Relaxed structures: amorphous La64Al24Hf6Zr6 oxynitride with 22% N

A learned potential made each cell by melting and quenching, and DFT then relaxed it at 0 K.

A cell of the glass, with its volume free (Al10Hf2La27N13O46Zr3), relaxed in r2SCAN+rVV10:
101
Lattice="11.6299 0 0 0 11.6299 0 0 0 11.6299" pbc="T T T"
O 11.616 7.782 0.159
O 2.653 9.384 0.276
O 3.623 1.909 0.488
Zr 8.622 3.613 0.53
La 11.566 5.518 0.852
N 8.132 1.582 0.955
O 5.719 11.543 0.959
Hf 6.662 6.592 1.13
O 11.076 10.883 1.126
Al 3.286 6.055 1.535
O 8.588 7.521 1.523
O 7.366 4.721 1.583
O 6.197 8.652 1.655
Al 7.22 0.242 1.803
N 10.254 3.665 1.771
O 2.065 4.658 1.768
La 0.508 2.102 2.131
La 0.921 8.891 2.129
O 8.377 10.529 2.093
N 4.992 6.07 2.207
O 2.041 0.005 2.392
Al 7.81 8.876 2.409
La 4.193 0.996 2.611
O 2.623 7.295 2.636
Al 10.113 10.953 2.629
O 11.609 6.729 2.847
O 6.839 0.858 3.416
N 10.631 0.879 3.452
La 8.771 2.281 3.538
La 4.57 8.324 3.454
O 10.237 9.478 3.636
La 9.538 6.436 3.722
O 7.502 8.074 3.933
O 4.687 10.621 3.9
O 2.032 2.313 3.97
La 5.861 4.778 3.959
La 1.617 5.354 4.091
O 4.797 2.739 4.25
O 8.159 4.538 4.309
O 1.478 9.352 4.459
La 1.44 0.05 4.802
O 11.28 4.875 4.97
O 5.097 6.805 5.148
Al 3.291 2.528 5.206
Al 9.985 9.704 5.363
La 5.836 0.069 5.467
O 3.003 4.111 5.944
Al 1.058 8.462 5.897
O 9.048 6.665 6.038
O 1.749 6.864 5.968
O 10.96 11.065 6.003
N 3.548 0.926 6.124
O 8.824 1.806 6.092
O 8.43 9.921 6.139
La 7.073 7.807 6.206
La 9.522 4.188 6.255
O 10.921 8.43 6.284
Al 10.234 0.93 6.604
O 11.594 1.98 6.985
O 5.507 9.791 6.961
La 3.81 7.558 7.115
O 1.835 9.361 7.235
N 7.268 3.757 7.52
La 1.254 4.905 7.519
Al 10.009 7.2 7.57
La 4.769 3.894 7.7
O 5.692 6.251 7.964
N 10.197 5.434 8.114
La 3.42 11.037 8.051
O 9.589 0.398 8.217
La 11.267 10.123 8.29
Zr 8.145 2.197 8.41
O 8.481 7.872 8.367
La 7.689 10.333 8.391
N 2.97 5.937 8.521
O 6.636 0.893 8.647
O 2.177 2.896 8.73
O 11.137 7.931 8.917
Hf 0.552 1.838 8.983
La 7.608 5.496 9.115
N 1.191 11.543 9.209
O 10.292 2.812 9.333
O 3.999 8.432 9.411
Al 10.558 4.56 9.638
N 4.895 4.088 9.993
Zr 4.599 6.198 9.984
La 1.716 7.712 10.142
O 7.777 3.026 10.23
O 0.565 4.914 10.156
O 4.242 11.435 10.174
N 8.983 10.191 10.29
La 5.701 1.694 10.848
N 6.417 6.967 10.835
La 9.447 8.037 10.811
La 2.639 3.793 10.935
O 9.501 5.183 10.943
O 0.652 1.91 11.148
La 9.824 0.457 11.176
La 4.918 9.422 11.315
N 3.09 6.263 11.388
La 2.145 0.022 11.496

A cell of the glass, with its volume free (Al10Hf3La27N13O46Zr2), relaxed in r2SCAN+rVV10:
101
Lattice="11.6488 0 0 0 11.6488 0 0 0 11.6488" pbc="T T T"
La 9.545 6.57 0.105
N 1.613 4.011 0.339
O 6.073 10.056 0.405
O 1.586 11.267 0.428
O 4.246 1.053 0.502
La 3.205 6.231 0.568
N 7.126 2.442 0.695
Al 7.585 9.315 0.93
O 10.086 1.597 1.039
La 6.576 5.207 0.986
O 10.8 8.849 0.952
O 5.182 6.98 1.334
N 9.521 4.515 1.361
O 2.31 8.484 1.497
La 3.839 10.477 1.564
N 8.554 10.701 1.651
O 7.903 7.801 1.816
Hf 8.723 2.761 1.895
La 11.446 11.413 1.857
La 3.541 2.646 2.085
La 0.147 4.897 2.322
O 2.307 6.014 2.84
O 1.92 0.988 2.854
O 4.627 4.564 2.874
Hf 1.453 7.983 3.292
La 9.67 8.874 3.316
La 6.913 0.114 3.404
La 6.103 7.497 3.481
O 5.115 1.703 3.645
O 0.388 9.733 3.582
N 5.13 10.041 3.586
O 8.03 2.494 3.76
N 11.388 6.838 3.833
O 10.887 0.948 4.14
Al 3.272 5.107 4.079
O 7.312 5.521 4.186
Hf 1.032 1.975 4.325
O 2.715 3.376 4.327
N -0.001 3.839 4.339
O 8.696 10.831 4.673
La 6.024 3.722 4.771
O 8.104 8.199 4.847
N 2.778 8.283 4.78
O 4.603 5.794 5.14
Al 4.266 9.404 5.108
Al 0.069 5.569 5.202
Al 9.989 0.076 5.397
La 9.608 3.192 5.403
O 1.871 5.596 5.586
La 4.137 0.918 5.7
O 5.547 8.321 5.851
La 1.279 10.194 6.023
O 6.447 0.397 6.07
N 1.58 1.284 6.119
La 8.555 6.356 6.07
Al 2.457 7.14 6.186
Al 5.197 6.753 6.509
N 3.629 10.444 6.49
O 10.725 10.594 6.508
O 9.53 1.297 6.606
La 7.503 9.832 6.597
O 7.755 3.758 6.706
N 10.695 5.338 6.735
O 4.28 3.192 6.943
La 1.934 3.467 6.976
O 1.35 8.016 7.228
O 3.72 6.798 7.426
O 6.417 6.194 7.658
O 8.521 7.988 7.795
La 7.345 1.424 7.894
La 10.77 0.192 8.499
La 3.502 8.991 8.501
O 8.491 11.214 8.598
La 0.312 6.476 8.705
La 4.732 4.638 8.777
O 1.405 10.576 8.91
La 8.473 4.404 8.962
O 2.225 4.755 8.987
N 5.892 9.152 9.047
Zr 7.302 7.759 9.318
O 6.445 3.158 9.355
O 9.353 2.199 9.583
O 0.988 2.314 9.555
O 3.658 2.638 9.874
O 6.052 0.428 10.053
O 10.452 5.136 10.08
O 10.865 8.081 10.092
La 2.563 0.532 10.157
O 2.35 7.388 10.244
Al 2.164 3.554 10.285
Al 5.553 10.36 10.384
N 7.579 6.039 10.523
O 3.79 10.198 10.62
O 10.532 10.973 10.766
O 8.332 8.905 10.94
Zr 5.517 2.26 11.015
Al 10.039 9.335 11.048
La 10.995 3.088 11.054
La 1.226 9.151 11.064
La 8.356 0.332 11.197
O 4.842 4.298 11.481

A cell of the glass, with its volume free (Al10Hf2La27N13O46Zr3), relaxed in r2SCAN+rVV10:
101
Lattice="11.6843 0 0 0 11.6843 0 0 0 11.6843" pbc="T T T"
O 2.791 4.884 0.144
La 11.105 8.537 0.06
O 10.486 10.788 0.098
N 1.439 7.398 0.215
Hf 8.523 11.24 0.19
La 9.633 3.207 0.28
O 8.198 5.575 0.354
La 7.061 7.814 0.497
N 4.104 9.068 0.642
Al 5.31 2.111 0.946
O 6.932 2.773 0.928
Al 1.429 5.77 1.028
O 5.332 5.941 1.232
O 11.655 4.856 1.385
O 4.691 0.603 1.514
Al 3.824 5.087 1.627
O 9.26 8.215 1.557
La 0.465 0.223 1.712
O 10.456 1.727 1.77
Zr 2.603 8.342 1.83
O 4.464 3.431 1.854
O 1.783 2.152 2.075
O 1.012 9.588 2.088
O 7.9 11.224 2.073
La 5.529 10.289 2.408
N 2.577 6.126 2.488
O 9.079 3.918 2.596
La 9.878 6.094 2.569
La 6.767 4.448 2.9
La 8.643 1.533 3.381
O 6.826 8.745 3.391
La 3.626 1.925 3.648
La 0.125 3.323 3.636
La 9.001 9.531 3.57
N 3.513 8.82 3.779
N 10.856 11.101 3.762
O 8.082 6.155 4.124
O 11.091 8.175 4.22
N 6.617 2.488 4.324
Zr 0.598 9.918 4.26
O 2.192 11.465 4.282
O 4.906 11.373 4.446
O 4.815 4.674 4.521
O 11.012 5.437 4.586
La 3.4 6.55 4.633
Al 3.501 10.359 4.753
O 10.293 2.211 4.882
O 1.923 2.741 5.071
O 8.271 11.366 5.116
Al 11.531 6.91 5.396
Al 5.682 3.506 5.559
La 6.166 8.237 5.681
O 1.517 6.985 5.946
La 6.417 0.456 6.13
La 8.879 5.437 6.075
La 10.351 0.355 6.239
O 4.489 2.327 6.28
O 0.484 10.303 6.286
O 3.375 10.19 6.515
La 2.215 1.055 6.705
O 4.628 6.716 6.832
O 10.538 7.064 6.837
N 6.69 4.213 6.923
N 7.513 7.18 7.185
N 6.189 9.964 7.314
La 2.577 4.895 7.539
La 1.708 8.801 7.611
O 0.289 4.627 7.746
N 0.273 1.203 7.864
Al 4.507 10.259 7.91
N 9.395 2.544 8.074
Zr 6.142 5.963 8.116
Al 7.748 3.355 8.164
O 6.978 1.668 8.439
O 4.123 0.209 8.514
O 9.251 11.243 8.483
La 4.75 2.48 8.683
Hf 11.291 2.984 8.658
O 2.413 2.904 8.768
O 2.017 6.706 8.807
La 7.936 9.11 8.781
La 11.33 6.571 8.93
Al 8.588 1.108 8.984
O 4.478 4.925 9.148
O 3.633 9.298 9.144
N 7.564 4.662 9.433
O 0.163 9.131 9.424
La 11.614 11.481 9.71
O 10.326 4.783 10.098
O 6.102 7.016 10.082
O 9.293 7.374 10.159
Al 8.791 5.679 10.343
La 3.59 7.241 10.437
O 11.567 2.274 10.556
O 8.676 1.2 10.744
La 3.969 11.052 10.945
O 4.579 2.208 11.016
N 7.329 9.907 11.046
La 5.988 4.562 11.101
O 1.851 0.172 11.21
La 2.089 2.65 11.337

A cell of the glass, with its volume free (Al10Hf3La27N13O46Zr2), relaxed in r2SCAN+rVV10:
101
Lattice="11.5013 0 0 0 11.5013 0 0 0 11.5013" pbc="T T T"
N 5.304 0.229 0.039
La 6.154 9.132 0.002
La 4.4 3.056 0.118
La 0.441 1.626 0.169
La 1.122 5.303 0.292
O 10.027 8.857 0.314
O 6.232 6.879 0.442
Zr 9.528 10.954 0.516
N 3.73 9.295 0.638
Al 4.71 6.059 0.718
O 6.643 2.387 1.007
La 8.827 3.535 1.026
O 7.579 10.651 1.196
O 3.073 6.476 1.424
Zr 3.77 11.336 1.434
Al 6.705 0.668 1.532
O 10.885 5.837 1.825
O 3.236 1.88 2.023
N 5.03 4.705 1.963
N 10.805 11.436 2.017
O 1.041 8.755 2.191
Hf 3.101 8.466 2.409
O 10.546 2.743 2.461
La 10.223 8.03 2.601
O 8.131 1.128 2.748
O 7.904 8.341 2.73
O 5.553 0.361 2.875
Al 9.884 1.196 3.038
La 6.907 6.41 3.212
O 4.89 7.61 3.193
Hf 3.551 5.555 3.257
N 3.174 10.314 3.301
La 5.985 2.846 3.407
Al 2.652 2.489 3.577
O 7.93 4.145 3.56
N 2.056 4.211 3.611
La 11.137 4.654 3.731
La 7.377 10.258 3.873
La 0.839 10.545 3.861
N 2.526 7.148 4.201
O 9.763 9.828 4.32
O 1.706 1.23 4.396
O 9.669 6.447 4.452
O 10.062 1.115 4.818
O 4.026 2.582 4.783
O 4.937 5.316 4.896
La 4.104 0.12 5.118
Al 1.311 7.176 5.486
La 4.266 8.129 5.526
O 5.654 9.939 5.454
O 6.789 1.651 5.598
O 0.151 8.446 5.584
Al 9.848 11.021 5.631
O 6.805 7.229 5.728
La 8.517 3.33 5.778
O 0.719 5.567 5.824
La 2.932 4.56 6.274
Al 6.015 5.749 6.32
La 9.343 7.659 6.31
O 2.612 10.26 6.316
La 0.705 1.653 6.493
N 8.327 10.578 6.546
O 10.721 3.557 6.723
N 11.35 11.048 6.71
Al 7.331 0.576 6.917
O 2.158 7.543 7.026
N 6.961 4.425 7.093
Al 11.455 5.07 7.306
Hf 1.004 9.402 7.293
La 5.252 2.602 7.446
O 4.655 6.195 7.437
N 2.844 2.593 7.62
O 8.461 1.638 7.886
O 10.15 5.994 7.912
La 6.674 9.306 7.861
N 5.788 0.326 7.992
O 10.713 8.83 8.348
O 1.275 4.751 8.421
La 9.915 11.13 8.734
O 7.78 7.439 8.8
O 0.336 2.02 9.003
Al 1.771 3.125 9.026
O 2.016 9.507 9.085
La 9.804 3.315 9.237
La 3.095 7.243 9.194
O 4.856 8.948 9.301
La 6.52 5.487 9.458
La 3.752 11.051 9.486
O 5.747 3.11 9.658
O 7.906 10.301 9.793
La 9.812 7.286 9.928
La 7.053 1.11 10.098
O 8.471 4.855 10.476
O 0.946 7.118 10.491
O 4.221 5.546 10.598
O 2.204 3.233 10.734
O 11.155 11.054 10.661
N 9.259 1.457 11.077
O 10.965 3.817 11.178
O 2.339 0.132 11.433
La 1.055 9.394 11.36

A cell of the glass, with its volume free (Al10Hf2La27N13O46Zr3), relaxed in r2SCAN+rVV10:
101
Lattice="11.6899 0 0 0 11.6899 0 0 0 11.6899" pbc="T T T"
Al 6.649 2.014 0.224
Al 1.112 0.14 0.312
O 6.778 3.796 0.284
O 5.034 8.632 0.342
N 0.412 10.131 0.483
La 9.39 0.607 0.635
N 2.096 4.832 0.62
O 2.476 7.972 0.779
La 8.681 5.231 0.917
O 7.934 7.407 0.996
La 9.81 8.91 1.012
Hf 3.746 1.133 1.135
La 0.344 3.199 1.121
O 4.576 5.96 1.434
O 0.014 7.294 1.359
Al 4.094 7.635 1.441
Al 1.089 8.785 1.576
O 7.299 1.492 1.768
O 1.695 0.999 1.851
N 3.979 3.006 2.022
O 4.729 11.66 2.301
N 9.298 10.697 2.358
O 10.248 4.378 2.472
Zr 2.978 4.9 2.587
O 10.586 1.765 2.672
La 6.212 3.337 3.114
O 7.366 5.319 3.094
O 4.504 8.028 3.138
O 1.341 3.852 3.168
La 6.931 7.623 3.221
N 1.16 9.349 3.281
La 11.646 11.475 3.538
La 3.626 10.17 3.626
Al 10.035 3.105 3.708
La 11.578 6.019 3.734
O 2.281 6.453 3.704
La 7.786 11.537 3.818
O 9.367 7.108 4.075
La 2.777 2.119 4.158
O 4.255 4.717 4.35
O 8.438 2.73 4.391
O 2.238 0.032 4.649
O 7.445 9.403 4.805
O 5.39 2.02 4.884
Al 1.239 8.845 5.011
Zr 3.889 6.841 5.079
O 10.821 3.915 5.166
O 9.613 11.374 5.308
N 5.933 6.937 5.442
La 7.959 5.473 5.562
O 0.224 7.503 5.567
O 4.86 10.924 5.573
La 9.758 8.707 5.66
O 11.574 1.419 5.832
N 2.936 8.654 5.774
O 2.076 3.375 5.928
O 0.304 10.254 5.879
Al 5.401 0.789 6.155
Al 0.382 3.085 6.205
La 4.437 3.787 6.542
Al 10.925 11.593 6.501
La 8.691 2.044 6.64
La 5.924 9.065 6.632
O 6.967 0.544 6.923
O 6.972 3.836 7.042
La 2.623 10.945 6.954
O 4.06 1.461 7.083
O 3.502 6.058 7.145
O 9.25 6.584 7.069
La 1.247 7.469 7.816
O 0.13 3.383 7.948
O 10.721 8.926 7.875
N 10.101 0.279 8.123
O 1.21 0.66 8.507
N 7.059 8.973 8.678
O 9.333 2.967 8.834
O 1.869 9.365 8.758
O 4.236 10.962 8.825
Al 3.788 5.685 8.854
Hf 11.223 1.726 9.045
O 3.957 3.886 8.976
La 9.127 7.89 9.046
La 10.467 5.03 9.072
La 7.789 11.218 9.142
La 3.398 1.438 9.344
La 7.152 3.958 9.411
O 5.287 5.987 9.747
La 11.489 10.296 9.65
O 2.467 6.36 9.785
O 11.553 7.125 9.805
N 8.404 5.666 10.148
La 3.393 9.689 10.528
O 7.675 1.345 10.685
La 6.578 7.637 10.703
N 9.256 10.035 10.671
N 11.526 1.259 11.071
N 2.788 0.117 11.247
O 4.98 1.866 11.302
O 11.181 4.867 11.309
Zr 1.026 6.331 11.417
La 4.299 4.355 11.484

A cell of the glass, with its volume free (Al10Hf3La27N13O46Zr2), relaxed in r2SCAN+rVV10:
101
Lattice="11.6797 0 0 0 11.6797 0 0 0 11.6797" pbc="T T T"
N 1.118 2.553 0.03
La 0.434 5.349 0.032
Hf 3.03 1.852 0.142
O 9.597 5.333 0.091
O 10.065 10.239 0.122
O 3.214 9.137 0.163
La 7.56 2.418 0.277
La 9.385 7.932 0.316
O 2.588 6.167 0.517
La 4.693 4.979 0.801
La 0.788 10.285 0.864
O 11.671 7.817 1.15
O 6.559 6.611 1.217
O 2.634 0.211 1.412
O 7.39 9.576 1.45
La 5.141 10.906 1.402
O 6.45 3.781 1.702
La 8.804 11.422 1.91
O 6.701 0.887 2.004
La 11.3 2.419 2.036
N 3.566 2.74 1.957
O 9.019 2.573 2.179
O 0.288 4.756 2.248
O 11.129 0.049 2.27
La 2.958 7.757 2.291
O 8.951 7.31 2.449
La 8.336 4.964 2.558
Zr 6.753 8.081 2.582
Al 2.851 1.227 2.854
N 4.903 8.994 2.864
O 4.152 5.709 3.116
La 11.231 6.949 3.328
O 1.714 9.726 3.288
O 4.31 0.448 3.531
La 5.695 2.455 3.453
La 2.263 4.365 3.478
N 1.457 1.676 3.934
O 8.965 10.858 4.194
N 9.856 5.286 4.334
O 1.728 6.63 4.316
La 0.138 11.167 4.426
O 7.538 8.236 4.534
La 3.769 10.158 4.639
O 10.556 8.654 4.884
Al 8.901 9.259 4.904
N 6.927 4.864 5.011
Al 10.047 3.81 5.338
O 9.202 2.225 5.537
O 3.309 3.682 5.527
La 4.934 5.801 5.476
O 6.057 1.692 5.687
O 0.094 3.548 5.784
La 8.556 6.405 5.92
Hf 1.805 2.254 5.958
N 4.154 8.223 6.057
La 7.821 0.043 6.158
O 0.842 9.668 6.332
La 1.997 7.596 6.379
O 5.351 10.884 6.405
O 3.104 0.732 6.515
O 0.332 0.774 6.486
Al 4.827 0.892 6.684
Al 10.834 9.041 6.734
N 8.981 9.529 6.766
O 9.456 4.43 7.003
La 7.243 3.304 7.059
O 11.008 7.312 7.286
La 10.502 2.112 7.624
Zr 5.128 9.166 7.605
O 6.687 7.645 7.686
O 5.731 4.85 7.754
La 0.289 5.046 7.816
O 1.73 2.993 7.913
O 8.47 1.051 8.097
O 2.478 5.948 8.105
O 5.366 1.593 8.228
Al 7.957 8.837 8.183
La 1.398 11.149 8.217
O 11.178 9.576 8.563
La 3.784 3.911 8.672
N 6.82 10.214 8.717
N 3.53 9.425 8.879
Al 10.74 7.881 9.008
O 11.3 0.861 9.437
N 8.953 7.974 9.499
Hf 6.08 0.197 9.579
N 11.114 3.9 9.577
La 6.838 6.122 9.557
La 9.426 11.021 9.731
O 7.897 4.02 9.868
O 0.282 6.97 9.876
La 2.817 7.359 10.094
O 4.709 6.013 10.211
Al 11.508 2.298 10.482
Al 9.55 4.093 10.493
Al 3.359 10.355 10.518
O 1.712 10.993 10.503
O 4.187 3.185 10.82
N 4.497 0.074 10.855
O 7.548 0.348 10.911
O 9.877 2.43 11.309
